Relaxed structures: F-43m ScPdSb(110) on Fd-3m ZnRh2O4(110)

2 cells of ScPdSb(110) on 1 of ZnRh2O4(110), with [001] along [1-10]; the film is strained by −5.0% and −5.0% in the plane and +4.1% along its normal. The learned potential PET-MAD placed the film on the substrate, for up to three pairs of terminations. DFT then relaxed up to 6 Å on each side of the interface, with the rest of the substrate held and the rest of the film rigid, and the same atoms of each slab alone.

The interface (64 O, 20 Pd, 32 Rh, 20 Sb, 20 Sc and 16 Zn atoms), relaxed in r2SCAN+rVV10:
172
Lattice="6.0143 0 0 0 8.5055 0 0 0 60.48" pbc="T T F"
Rh 6.014 3.13 6.89
O 0.002 1.215 7.101
O 3.007 1.213 7.207
Rh 1.532 1.063 8.403
Rh 4.483 1.061 8.403
O 1.361 3.161 8.43
O 4.654 3.16 8.429
O 1.627 7.588 8.546
O 4.389 7.587 8.546
Zn 3.008 4.035 8.806
Zn 0.002 6.809 8.981
O 0.003 1.149 9.843
O 3.008 0.99 9.858
Rh 0.001 3.187 9.957
Rh 3.008 7.467 9.969
O 6.013 5.239 10.118
O 3.007 5.412 10.114
Zn 0.002 0.042 11.48
Zn 3.008 2.091 11.488
O 1.38 3.263 11.468
O 4.635 3.265 11.469
Rh 1.502 5.316 11.502
Rh 4.512 5.318 11.502
O 1.606 7.358 11.496
O 4.408 7.358 11.498
O 0 5.234 12.874
O 3.007 5.398 12.874
Rh 0 3.19 12.99
Rh 3.007 7.442 12.99
O 3.007 0.981 13.106
O 0 1.145 13.106
Rh 1.504 1.063 14.493
Rh 4.511 1.063 14.493
O 1.388 3.107 14.493
O 4.627 3.107 14.493
Zn 3.007 4.253 14.493
Zn 0 6.379 14.493
O 1.62 7.524 14.493
O 4.395 7.524 14.493
O 3.007 0.981 15.881
O 0 1.145 15.881
Rh 0 3.19 15.997
Rh 3.007 7.442 15.997
O 0 5.234 16.113
O 3.007 5.398 16.113
Zn 0 0 17.501
Zn 3.007 2.126 17.501
O 1.388 3.272 17.501
O 4.627 3.272 17.501
Rh 1.504 5.316 17.501
Rh 4.511 5.316 17.501
O 1.62 7.36 17.501
O 4.395 7.36 17.501
O 0 5.234 18.888
O 3.007 5.398 18.888
Rh 0 3.19 19.004
Rh 3.007 7.442 19.004
O 3.007 0.981 19.12
O 0 1.145 19.12
Rh 1.504 1.063 20.508
Rh 4.511 1.063 20.508
O 1.388 3.107 20.508
O 4.627 3.107 20.508
Zn 3.007 4.253 20.508
Zn 0 6.379 20.508
O 1.62 7.524 20.508
O 4.395 7.524 20.508
O 3.007 0.981 21.895
O 0 1.145 21.895
Rh 0 3.19 22.011
Rh 3.007 7.442 22.011
O 0 5.234 22.127
O 3.007 5.398 22.127
Zn 0 0 23.515
Zn 3.007 2.126 23.515
O 1.388 3.272 23.515
O 4.627 3.272 23.515
Rh 1.504 5.316 23.515
Rh 4.511 5.316 23.515
O 1.62 7.36 23.515
O 4.395 7.36 23.515
O 0 5.234 24.902
O 3.007 5.398 24.902
Rh 0 3.19 25.019
Rh 3.007 7.442 25.019
O 3.007 0.981 25.135
O 0 1.145 25.135
Rh 1.505 1.064 26.515
Rh 4.507 1.067 26.518
O 1.39 3.115 26.517
O 4.621 3.113 26.509
Zn 3.013 4.256 26.515
Zn 6.009 6.406 26.514
O 1.62 7.525 26.521
O 4.38 7.536 26.533
O 3.003 0.981 27.89
O 0.005 1.163 27.885
Rh 5.998 3.192 28.001
O 5.99 5.225 28.113
O 3.058 5.428 28.137
Rh 3.02 7.468 28.058
O 1.439 3.217 29.441
O 4.564 3.318 29.446
Rh 1.533 5.263 29.443
Rh 4.517 5.402 29.546
O 1.568 7.291 29.503
O 4.443 7.431 29.47
Zn 0.064 0.102 29.558
Zn 3.003 2.046 29.56
Sc 5.996 3.143 30.848
O 0.095 5.264 30.937
O 2.976 5.458 30.884
Rh 4.028 0.352 31.128
Sc 1.543 6.738 31.482
Pd 0.791 0.816 31.965
Sb 3.221 2.385 32.494
Pd 4.541 4.751 32.764
Sb 4.081 7.333 33.144
Pd 0.969 2.765 33.949
Pd 1.864 6.999 34.669
Sb 5.973 0.467 34.755
Sc 3.029 4.542 34.807
Sb 0.102 5.019 34.815
Sc 2.96 0.918 34.992
Sc 0.293 2.781 36.975
Pd 4.744 4.907 37.131
Sc 0.267 7.043 37.126
Sb 3.153 7.029 37.125
Pd 4.74 0.663 37.186
Sb 3.172 2.793 37.236
Sb 0.136 0.665 39.471
Sc 3.228 0.666 39.473
Pd 1.706 2.792 39.472
Sb 0.136 4.918 39.471
Sc 3.228 4.919 39.473
Pd 1.706 7.044 39.472
Pd 4.713 0.665 41.802
Sc 0.221 2.792 41.803
Sb 3.143 2.791 41.8
Pd 4.713 4.918 41.802
Sc 0.221 7.045 41.803
Sb 3.143 7.044 41.8
Sb 0.136 0.665 44.13
Sc 3.228 0.666 44.132
Pd 1.706 2.792 44.131
Sb 0.136 4.918 44.13
Sc 3.228 4.919 44.132
Pd 1.706 7.044 44.131
Pd 4.713 0.665 46.461
Sc 0.221 2.792 46.462
Sb 3.143 2.791 46.459
Pd 4.713 4.918 46.461
Sc 0.221 7.045 46.462
Sb 3.143 7.044 46.459
Sb 0.136 0.665 48.788
Sc 3.228 0.666 48.791
Pd 1.706 2.792 48.79
Sb 0.136 4.918 48.788
Sc 3.228 4.919 48.791
Pd 1.706 7.044 48.79
Pd 4.716 0.664 51.094
Sc 0.21 2.792 51.132
Sb 3.149 2.791 51.11
Pd 4.716 4.916 51.094
Sc 0.21 7.044 51.132
Sb 3.149 7.043 51.11
Sc 3.158 0.665 53.337
Pd 1.598 2.79 53.336
Sc 3.158 4.918 53.337
Pd 1.598 7.043 53.336
Sb 0.009 0.663 53.638
Sb 0.009 4.916 53.638

The strained slab of F-43m ScPdSb(110) alone (20 Pd, 20 Sb and 20 Sc atoms), relaxed in r2SCAN+rVV10:
60
Lattice="6.0143 0 0 0 8.5055 0 0 0 34.56" pbc="T T F"
Sb 2.948 2.829 6.599
Sb 2.948 7.081 6.6
Pd 4.557 0.702 6.947
Sc 0.075 2.829 6.914
Pd 4.557 4.955 6.947
Sc 0.075 7.081 6.914
Sb 0.096 0.703 9.136
Sc 3.168 0.703 9.107
Pd 1.637 2.829 9.149
Sb 0.096 4.955 9.136
Sc 3.168 4.956 9.107
Pd 1.637 7.082 9.149
Pd 4.663 0.703 11.455
Sc 0.168 2.83 11.457
Sb 3.093 2.83 11.451
Pd 4.663 4.956 11.455
Sc 0.168 7.082 11.457
Sb 3.093 7.083 11.451
Sb 0.088 0.704 13.774
Sc 3.181 0.705 13.777
Pd 1.658 2.831 13.776
Sb 0.088 4.957 13.774
Sc 3.181 4.958 13.777
Pd 1.658 7.084 13.776
Pd 4.665 0.704 16.105
Sc 0.173 2.831 16.106
Sb 3.095 2.83 16.103
Pd 4.665 4.957 16.105
Sc 0.173 7.084 16.106
Sb 3.095 7.083 16.103
Sb 0.088 0.704 18.433
Sc 3.181 0.705 18.436
Pd 1.658 2.831 18.435
Sb 0.088 4.957 18.433
Sc 3.181 4.958 18.436
Pd 1.658 7.084 18.435
Pd 4.665 0.704 20.764
Sc 0.173 2.831 20.765
Sb 3.095 2.83 20.762
Pd 4.665 4.957 20.764
Sc 0.173 7.084 20.765
Sb 3.095 7.083 20.762
Sb 0.088 0.704 23.092
Sc 3.181 0.705 23.095
Pd 1.658 2.831 23.094
Sb 0.088 4.957 23.092
Sc 3.181 4.958 23.095
Pd 1.658 7.084 23.094
Pd 4.668 0.703 25.397
Sc 0.163 2.831 25.436
Sb 3.102 2.83 25.413
Pd 4.668 4.956 25.397
Sc 0.163 7.083 25.436
Sb 3.102 7.083 25.413
Sc 3.11 0.704 27.64
Pd 1.55 2.83 27.639
Sc 3.11 4.957 27.64
Pd 1.55 7.082 27.639
Sb 5.976 0.703 27.942
Sb 5.976 4.955 27.942

The interface (64 O, 20 Pd, 32 Rh, 20 Sb, 20 Sc and 16 Zn atoms), relaxed in r2SCAN+rVV10:
172
Lattice="6.0143 0 0 0 8.5055 0 0 0 60.48" pbc="T T F"
O 6.001 5.27 6.996
Rh 0 3.436 7.159
O 0.004 1.305 7.292
O 1.389 3.115 8.55
Zn 0.004 6.482 8.46
Rh 1.523 1.046 8.555
Rh 4.495 1.043 8.555
O 4.625 3.114 8.551
O 1.591 7.599 8.648
O 4.428 7.6 8.649
Zn 3.007 4.084 8.874
O 3.01 0.962 9.963
O 6.012 1.179 9.975
Rh 3.009 7.446 10.026
Rh 0.001 3.191 10.082
O 6.014 5.229 10.196
O 3.007 5.417 10.196
Zn 3.01 2.094 11.586
O 1.388 3.271 11.562
O 4.628 3.273 11.562
Rh 1.497 5.324 11.576
Rh 4.517 5.325 11.577
O 1.62 7.358 11.575
O 4.393 7.358 11.578
Zn 0 8.476 11.564
O 0 5.234 12.958
O 3.007 5.398 12.958
Rh 0 3.19 13.074
Rh 3.007 7.442 13.074
O 3.007 0.981 13.19
O 0 1.145 13.19
Rh 1.504 1.063 14.577
Rh 4.511 1.063 14.577
O 1.388 3.107 14.577
O 4.627 3.107 14.577
Zn 3.007 4.253 14.577
Zn 0 6.379 14.577
O 1.62 7.524 14.577
O 4.395 7.524 14.577
O 3.007 0.981 15.965
O 0 1.145 15.965
Rh 0 3.19 16.081
Rh 3.007 7.442 16.081
O 0 5.234 16.197
O 3.007 5.398 16.197
Zn 0 0 17.584
Zn 3.007 2.126 17.584
O 1.388 3.272 17.584
O 4.627 3.272 17.584
Rh 1.504 5.316 17.584
Rh 4.511 5.316 17.584
O 1.62 7.36 17.584
O 4.395 7.36 17.584
O 0 5.234 18.972
O 3.007 5.398 18.972
Rh 0 3.19 19.088
Rh 3.007 7.442 19.088
O 3.007 0.981 19.204
O 0 1.145 19.204
Rh 1.504 1.063 20.592
Rh 4.511 1.063 20.592
O 1.388 3.107 20.592
O 4.627 3.107 20.592
Zn 3.007 4.253 20.592
Zn 0 6.379 20.592
O 1.62 7.524 20.592
O 4.395 7.524 20.592
O 3.007 0.981 21.979
O 0 1.145 21.979
Rh 0 3.19 22.095
Rh 3.007 7.442 22.095
O 0 5.234 22.211
O 3.007 5.398 22.211
Zn 0 0 23.599
Zn 3.007 2.126 23.599
O 1.388 3.272 23.599
O 4.627 3.272 23.599
Rh 1.504 5.316 23.599
Rh 4.511 5.316 23.599
O 1.62 7.36 23.599
O 4.395 7.36 23.599
O 0 5.234 24.986
O 3.007 5.398 24.986
Rh 0 3.19 25.102
Rh 3.007 7.442 25.102
O 3.007 0.981 25.219
O 0 1.145 25.219
Rh 1.498 1.064 26.587
Rh 4.524 1.062 26.589
O 1.396 3.114 26.609
O 4.653 3.114 26.643
Zn 3.01 4.264 26.625
Zn 6.007 6.383 26.613
O 1.601 7.523 26.584
O 4.407 7.522 26.577
O 3.012 0.946 27.927
O 0.007 1.18 27.978
Rh 3.013 7.426 28.074
Rh 0.007 3.207 28.155
O 5.963 5.219 28.275
O 2.98 5.403 28.254
Zn 3.05 2.178 29.347
O 4.496 7.331 29.434
O 1.547 7.439 29.476
Zn 5.976 0.082 29.617
O 4.623 3.262 29.597
Rh 1.395 5.436 29.617
O 1.457 3.384 29.682
Rh 4.563 5.333 29.73
O 2.946 5.64 30.976
Rh 2.946 7.825 31.026
O 2.718 1.598 31.217
Pd 5.786 2.104 31.377
Sc 2.281 3.721 31.561
Sb 5.463 4.598 32.247
Pd 0.988 6.624 32.438
Sb 5.003 8.417 32.396
Sc 1.846 0.68 32.72
Sc 5.47 2.433 34.402
Pd 3.962 4.579 34.495
Sb 2.371 6.697 34.741
Sc 5.455 6.693 34.723
Pd 3.886 0.384 34.795
Sb 2.329 2.563 34.777
Sc 2.385 0.353 37.027
Sb 5.336 0.359 37.03
Pd 0.855 2.489 37.031
Sc 2.424 4.606 36.977
Sb 5.313 4.586 36.958
Pd 0.876 6.713 37.047
Pd 3.882 0.351 39.334
Sb 2.312 2.477 39.332
Sc 5.405 2.478 39.334
Pd 3.882 4.603 39.334
Sb 2.312 6.729 39.332
Sc 5.405 6.73 39.334
Sc 2.398 0.351 41.664
Sb 5.319 0.35 41.661
Pd 0.875 2.477 41.663
Sc 2.398 4.604 41.664
Sb 5.319 4.603 41.661
Pd 0.875 6.73 41.663
Pd 3.882 0.351 43.992
Sb 2.312 2.477 43.991
Sc 5.405 2.478 43.993
Pd 3.882 4.603 43.992
Sb 2.312 6.729 43.991
Sc 5.405 6.73 43.993
Sc 2.398 0.351 46.323
Sb 5.319 0.35 46.32
Pd 0.875 2.477 46.322
Sc 2.398 4.604 46.323
Sb 5.319 4.603 46.32
Pd 0.875 6.73 46.322
Sb 2.312 2.477 48.65
Sb 2.312 6.729 48.65
Pd 3.882 0.351 48.651
Sc 5.405 2.478 48.652
Pd 3.882 4.603 48.651
Sc 5.405 6.73 48.652
Sb 5.326 0.35 50.971
Sc 2.387 0.351 50.994
Pd 0.878 2.475 50.955
Sc 2.387 4.603 50.994
Sb 5.326 4.602 50.971
Pd 0.878 6.728 50.955
Pd 3.774 0.35 53.197
Sc 5.334 2.477 53.198
Pd 3.774 4.602 53.197
Sc 5.334 6.729 53.198
Sb 2.185 2.475 53.5
Sb 2.185 6.728 53.5

The interface (64 O, 20 Pd, 32 Rh, 20 Sb, 20 Sc and 16 Zn atoms), relaxed in r2SCAN+rVV10:
172
Lattice="6.0143 0 0 0 8.5055 0 0 0 60.48" pbc="T T F"
O 1.12 3.341 6.808
O 1.909 7.204 6.9
Rh 1.469 5.368 6.986
Zn 2.135 1.981 7.375
O 5.998 5.281 8.246
O 2.953 5.316 8.269
Rh 5.927 3.287 8.422
Rh 3.035 7.325 8.409
O 3.023 0.884 8.516
O 0.001 1.239 8.558
Rh 1.486 1.058 9.931
Rh 4.524 1.067 9.918
O 1.301 3.102 9.871
Zn 2.966 4.286 9.908
Zn 0.025 6.369 9.865
O 1.689 7.536 9.901
O 4.446 7.528 9.947
O 4.57 3.123 9.955
O 3.019 0.962 11.323
O 5.997 1.158 11.298
Rh 5.993 3.196 11.426
Rh 3.029 7.439 11.422
O 0.002 5.237 11.532
O 3.004 5.393 11.54
Zn 0 0 12.922
Zn 3.007 2.126 12.922
O 1.388 3.272 12.922
O 4.627 3.272 12.922
Rh 1.504 5.316 12.922
Rh 4.511 5.316 12.922
O 1.62 7.36 12.922
O 4.395 7.36 12.922
O 0 5.234 14.309
O 3.007 5.398 14.309
Rh 0 3.19 14.425
Rh 3.007 7.442 14.425
O 3.007 0.981 14.541
O 0 1.145 14.541
Rh 1.504 1.063 15.929
Rh 4.511 1.063 15.929
O 1.388 3.107 15.929
O 4.627 3.107 15.929
Zn 3.007 4.253 15.929
Zn 0 6.379 15.929
O 1.62 7.524 15.929
O 4.395 7.524 15.929
O 3.007 0.981 17.317
O 0 1.145 17.317
Rh 0 3.19 17.433
Rh 3.007 7.442 17.433
O 0 5.234 17.549
O 3.007 5.398 17.549
Zn 0 0 18.936
Zn 3.007 2.126 18.936
O 1.388 3.272 18.936
O 4.627 3.272 18.936
Rh 1.504 5.316 18.936
Rh 4.511 5.316 18.936
O 1.62 7.36 18.936
O 4.395 7.36 18.936
O 0 5.234 20.324
O 3.007 5.398 20.324
Rh 0 3.19 20.44
Rh 3.007 7.442 20.44
O 3.007 0.981 20.556
O 0 1.145 20.556
Rh 1.504 1.063 21.943
Rh 4.511 1.063 21.943
O 1.388 3.107 21.943
O 4.627 3.107 21.943
Zn 3.007 4.253 21.943
Zn 0 6.379 21.943
O 1.62 7.524 21.943
O 4.395 7.524 21.943
O 3.007 0.981 23.331
O 0 1.145 23.331
Rh 0 3.19 23.447
Rh 3.007 7.442 23.447
O 0 5.234 23.563
O 3.007 5.398 23.563
Zn 0 0 24.95
Zn 3.007 2.126 24.95
O 1.388 3.272 24.95
O 4.627 3.272 24.95
Rh 1.504 5.316 24.95
Rh 4.511 5.316 24.95
O 1.62 7.36 24.95
O 4.395 7.36 24.95
O 0 5.23 26.329
O 3.004 5.401 26.317
Rh 0.007 3.194 26.465
Rh 2.998 7.432 26.468
O 2.965 0.976 26.574
O 6.012 1.143 26.576
Rh 4.488 1.072 27.932
O 4.634 3.114 27.926
Zn 3.022 4.207 27.895
O 4.386 7.541 27.946
Rh 1.48 1.047 27.956
O 1.388 3.082 27.975
Zn 5.975 6.361 27.972
O 1.622 7.507 27.978
O 2.995 1.006 29.348
O 5.944 1.123 29.339
O 3.16 5.425 29.404
O 0.095 5.204 29.527
Rh 0.063 3.149 29.585
Rh 2.942 7.473 29.56
Zn 1.692 5.447 30.578
Sc 4.44 1.31 30.749
O 4.552 3.307 30.899
Rh 4.469 5.341 31.048
O 4.346 7.586 31.102
Sb 1.442 2.25 31.712
Pd 1.183 8.067 31.948
Sb 0.317 5.698 32.71
Sc 3.421 7.082 32.763
Pd 2.587 4.292 32.912
Pd 5.755 3.074 33.683
Sc 1.405 1.078 34.602
Sb 4.376 0.879 34.658
Pd 5.973 7.238 34.784
Sb 4.226 4.957 34.975
Sc 1.219 4.77 35.274
Pd 3.065 0.761 37.124
Sc 4.617 2.875 37.088
Sb 1.434 7.186 37.126
Sc 4.543 7.151 37.17
Sb 1.455 2.808 37.294
Pd 2.983 5.008 37.333
Sc 1.524 0.746 39.536
Sb 4.445 0.745 39.533
Pd 0.001 2.872 39.535
Sc 1.524 4.999 39.536
Sb 4.445 4.998 39.533
Pd 0.001 7.125 39.535
Pd 3.008 0.746 41.865
Sb 1.438 2.872 41.863
Sc 4.531 2.873 41.866
Pd 3.008 4.999 41.865
Sb 1.438 7.125 41.863
Sc 4.531 7.125 41.866
Sc 1.524 0.746 44.195
Sb 4.445 0.745 44.192
Pd 0.001 2.872 44.194
Sc 1.524 4.999 44.195
Sb 4.445 4.998 44.192
Pd 0.001 7.125 44.194
Pd 3.008 0.746 46.524
Sb 1.438 2.872 46.522
Sc 4.531 2.873 46.525
Pd 3.008 4.999 46.524
Sb 1.438 7.125 46.522
Sc 4.531 7.125 46.525
Sc 1.524 0.746 48.854
Sb 4.445 0.745 48.851
Pd 0.001 2.872 48.853
Sc 1.524 4.999 48.854
Sb 4.445 4.998 48.851
Pd 0.001 7.125 48.853
Pd 3.011 0.744 51.157
Sb 1.444 2.871 51.172
Sc 4.52 2.872 51.195
Pd 3.011 4.997 51.157
Sb 1.444 7.124 51.172
Sc 4.52 7.125 51.195
Sc 1.453 0.745 53.399
Pd 5.907 2.871 53.399
Sc 1.453 4.998 53.399
Pd 5.907 7.124 53.399
Sb 4.319 0.744 53.701
Sb 4.319 4.997 53.701
